Relaxed crystal structures

Ag2HgS2 (P21/c), relaxed in r2SCAN:
{"group": "P2_1/c", "cell": {"a": 4.515, "b": 8.891, "c": 7.081, "beta": 122.61}, "sites": [["Hg", "2a", 0, 0, 0], ["Ag", "4e", 0.1746, 0.1334, 0.4903], ["S", "4e", -0.1594, 0.3441, 0.1921]]}

HgPt4S5 (I-4m2), relaxed in r2SCAN:
{"group": "I-4m2", "cell": {"a": 3.564, "c": 31.275}, "sites": [["Hg", "2a", 0, 0, 0], ["Pt", "4e", 0, 0, 0.6061], ["Pt", "4e", 0, 0, 0.2018], ["S", "4f", 0, 0.5, 0.0581], ["S", "4f", 0, 0.5, 0.1538], ["S", "2c", 0, 0.5, 0.25]]}

HgPdS2 (P21/c), relaxed in r2SCAN:
{"group": "P2_1/c", "cell": {"a": 6.203, "b": 4.499, "c": 6.501, "beta": 112.76}, "sites": [["Hg", "2a", 0, 0, 0], ["Pd", "2d", 0.5, 0, 0.5], ["S", "4e", 0.2938, 0.3435, 0.2177]]}

HgPt3S4 (P2/m), relaxed in r2SCAN:
{"group": "P2/m", "cell": {"a": 7.673, "b": 3.488, "c": 6.309, "beta": 98.91}, "sites": [["Pt", "1a", 0, 0, 0], ["Hg", "1d", 0.5, 0, 0], ["Pt", "2n", 0.2066, 0.5, 0.5298], ["S", "2m", 0.229, 0, 0.2912], ["S", "2m", 0.2083, 0, 0.7728]]}

Ag2HgS2 (P21/c), no spin, relaxed in r2SCAN:
{"group": "P2_1/c", "cell": {"a": 4.126, "b": 7.927, "c": 6.726, "beta": 109.39}, "sites": [["Hg", "2a", 0, 0, 0], ["Ag", "4e", 0.6188, 0.1489, 0.4041], ["S", "4e", 0.1903, 0.3735, 0.2353]]}

Cu2HgS2 (P21/c), relaxed in r2SCAN:
{"group": "P2_1/c", "cell": {"a": 4.014, "b": 7.095, "c": 6.953, "beta": 117.29}, "sites": [["Hg", "2a", 0, 0, 0], ["Cu", "4e", 0.6324, 0.1412, 0.3948], ["S", "4e", 0.1934, 0.3722, 0.2327]]}

AgHgAuS2 (P21), no spin, relaxed in r2SCAN:
{"group": "P2_1", "cell": {"a": 4.557, "b": 6.974, "c": 7.166, "beta": 105.22}, "sites": [["Hg", "2a", -0.0186, 0, 0.6871], ["Au", "2a", 0.5136, 0.189, 0.0242], ["Ag", "2a", 0.3283, 0.9078, 0.2841], ["S", "2a", 0.1675, 0.4373, 1.0034], ["S", "2a", 0.7282, 0.6844, 0.4922]]}

AgHgAuS2 (P21), relaxed in r2SCAN:
{"group": "P2_1", "cell": {"a": 4.559, "b": 6.973, "c": 7.164, "beta": 105.19}, "sites": [["Hg", "2a", -0.0184, 0, 0.6873], ["Au", "2a", 0.5137, 0.1893, 0.0241], ["Ag", "2a", 0.3293, 0.9082, 0.2844], ["S", "2a", 0.1673, 0.4374, 0.003], ["S", "2a", 0.7287, 0.6847, 0.4924]]}
